Relaxed surfaces of Na2HgO2 (I4/mmm)

Miller indices refer to the conventional cell with roughly a = 3.4 Å, c = 13.2 Å. A slab's termination, or an adsorbate's site, needn't be the most stable one. Unless it was free, the lattice is the bulk crystal's, which may come from another functional.

A (110) slab (6 Hg, 12 Na and 12 O atoms), relaxed in r2SCAN+rVV10:
30
Lattice="4.7485 0 0 -2.3743 6.6297 0 0 0 26.6913" pbc="T T F"
Hg 0 0 7.357
O 0 1.971 7.392
Na 2.374 2.39 7.436
Na 0 4.24 7.436
O 2.374 4.659 7.392
Hg 2.374 0 9.78
O 2.374 1.978 9.78
Na 0 2.331 9.788
Na 2.374 4.299 9.788
O 0 4.652 9.78
Hg 0 0 12.161
O 0 1.975 12.16
Na 2.374 2.349 12.156
Na 0 4.281 12.156
O 2.374 4.655 12.16
Hg 2.374 0 14.531
O 2.374 1.975 14.532
Na 0 2.349 14.536
Na 2.374 4.281 14.536
O 0 4.655 14.532
Hg 0 0 16.911
O 0 1.978 16.911
Na 2.374 2.331 16.903
Na 0 4.299 16.903
O 2.374 4.652 16.911
Hg 2.374 0 19.335
O 2.374 1.971 19.299
Na 0 2.39 19.255
Na 2.374 4.24 19.255
O 0 4.659 19.299

A (211) slab (7 Hg, 14 Na and 14 O atoms), relaxed in r2SCAN+rVV10:
35
Lattice="7.0421 0 0 -2.4015 7.1137 0 0 0 24.7361" pbc="T T F"
Na 1.637 3.208 7.413
O 3.655 3.943 7.786
Hg 5.541 4.434 7.86
O 0.389 4.985 8.047
Na 2.481 5.715 8.531
Na -0.014 7.106 8.946
O 4.511 0.729 9.329
Hg 6.366 1.37 9.29
O 1.214 1.967 9.307
Na 3.357 2.743 9.836
Na 0.657 4.19 10.34
O 2.796 4.918 10.768
Hg 4.663 5.554 10.892
O -0.507 6.189 11.032
Na 1.665 6.912 11.451
Na 1.439 1.282 11.828
O 3.565 2.026 12.263
Hg 5.441 2.629 12.368
O 0.276 3.232 12.473
Na 2.401 3.977 12.908
Na -0.226 5.46 13.285
O 1.945 6.183 13.705
Hg 3.817 6.818 13.844
O 1.044 0.341 13.968
Na 3.183 1.069 14.396
Na 0.483 2.516 14.9
O 2.626 3.292 15.429
Hg 4.516 3.889 15.446
O -0.671 4.529 15.407
Na 1.453 5.266 15.79
Na -1.043 6.657 16.205
O 3.451 0.273 16.689
Hg 5.341 0.825 16.876
O 0.185 1.315 16.95
Na 2.203 2.051 17.323

A (001) slab (2 Hg, 4 Na and 4 O atoms), relaxed in r2SCAN+rVV10:
10
Lattice="3.3577 0 0 0 3.3577 0 0 0 26.1463" pbc="T T F"
Na 0 0 7.444
O 1.679 1.679 7.773
Hg 1.679 1.679 9.755
O 1.679 1.679 11.732
Na 0 0 12.103
Na 1.679 1.679 14.043
O 0 0 14.414
Hg 0 0 16.391
O 0 0 18.374
Na 1.679 1.679 18.703

A (110) slab (9 Hg, 18 Na and 18 O atoms), relaxed in r2SCAN+rVV10 with the first 15 atoms held:
45
Lattice="4.7485 0 0 -2.3743 6.6297 0 0 0 33.8141" pbc="T T F"
Hg 2.374 0 14.533
O 2.374 1.975 14.533
Na 0 2.348 14.533
Na 2.374 4.281 14.533
O 0 4.654 14.533
Hg 0 0 16.907
O 0 1.975 16.907
Na 2.374 2.348 16.907
Na 0 4.281 16.907
O 2.374 4.654 16.907
Hg 2.374 0 19.281
O 2.374 1.975 19.281
Na 0 2.348 19.281
Na 2.374 4.281 19.281
O 0 4.654 19.281
Hg 0 0 7.357
O 0 1.971 7.392
Na 2.374 2.39 7.436
Na 0 4.24 7.436
O 2.374 4.659 7.392
Hg 2.374 0 9.78
O 2.374 1.978 9.78
Na 0 2.331 9.788
Na 2.374 4.299 9.788
O 0 4.652 9.78
Hg 0 0 12.161
O 0 1.975 12.16
Na 2.374 2.349 12.156
Na 0 4.281 12.156
O 2.374 4.655 12.16
Hg 0 0 21.653
O 0 1.975 21.655
Na 2.374 2.349 21.658
Na 0 4.281 21.658
O 2.374 4.655 21.655
Hg 2.374 0 24.034
O 2.374 1.978 24.034
Na 0 2.331 24.026
Na 2.374 4.299 24.026
O 0 4.652 24.034
O 0 1.971 26.422
Na 2.374 2.39 26.378
Na 0 4.24 26.378
O 2.374 4.659 26.422
Hg 0 0 26.457
